Relaxed structures: Fm-3m Rh2P(110) on F-43m ZnS(110)

1 cell of Rh2P(110) on 1 of ZnS(110), with [1-10] along [1-10]; the film is strained by −2.3% and −2.3% in the plane and +2.3% along its normal. The learned potential PET-MAD placed the film on the substrate, for up to three pairs of terminations. DFT then relaxed up to 6 Å on each side of the interface, with the rest of the substrate held and the rest of the film rigid, and the same atoms of each slab alone.

The interface (6 P, 12 Rh, 10 S and 10 Zn atoms), relaxed in r2SCAN+rVV10:
38
Lattice="3.7975 0 0 0 5.3705 0 0 0 43.2" pbc="T T F"
S 3.796 4.121 7.063
Zn 1.896 3.067 7.629
Zn 0.002 5.366 9.004
S 1.9 1.343 9.105
Zn 1.9 2.696 11.011
S 0.001 4.047 10.962
Zn 0 0 12.882
S 1.899 1.343 12.882
Zn 1.899 2.685 14.781
S 0 4.028 14.781
Zn 0 0 16.68
S 1.899 1.343 16.68
Zn 1.899 2.685 18.578
S 0 4.028 18.578
Zn 0 0.003 20.479
S 1.899 1.341 20.466
Zn 1.899 2.73 22.319
S 0.001 4.045 22.388
S 1.9 1.397 24.228
Zn 0.001 0.02 24.288
Rh 1.9 5.222 26.233
Rh 1.9 2.534 26.281
P 0.001 3.837 26.38
P 1.9 1.194 28.253
Rh 0.001 2.535 28.317
Rh 0.001 5.223 28.264
Rh 1.9 2.52 30.282
P 0.001 3.873 30.281
Rh 1.9 5.222 30.257
P 1.9 1.187 32.26
Rh 0.001 2.537 32.264
Rh 0.001 5.204 32.264
Rh 1.9 2.525 34.22
Rh 1.901 5.218 34.221
P 0.002 3.872 34.253
P 1.901 1.187 36.158
Rh 0.004 2.547 36.183
Rh 0.002 5.195 36.184

The strained slab of Fm-3m Rh2P(110) alone (6 P and 12 Rh atoms), relaxed in r2SCAN+rVV10:
18
Lattice="3.7975 0 0 0 5.3705 0 0 0 23.04" pbc="T T F"
Rh 1.899 2.529 6.576
P 0 3.897 6.589
Rh 1.899 5.264 6.576
P 1.899 1.211 8.529
Rh 0 2.56 8.541
Rh 0 5.233 8.542
Rh 1.899 2.544 10.523
P 0 3.896 10.52
Rh 1.899 5.248 10.523
P 1.898 1.211 12.504
Rh 0 2.562 12.508
Rh 3.797 5.229 12.508
Rh 1.899 2.55 14.464
P 0 3.897 14.497
Rh 1.899 5.243 14.465
P 1.9 1.212 16.402
Rh 0.002 2.572 16.427
Rh 0 5.22 16.427
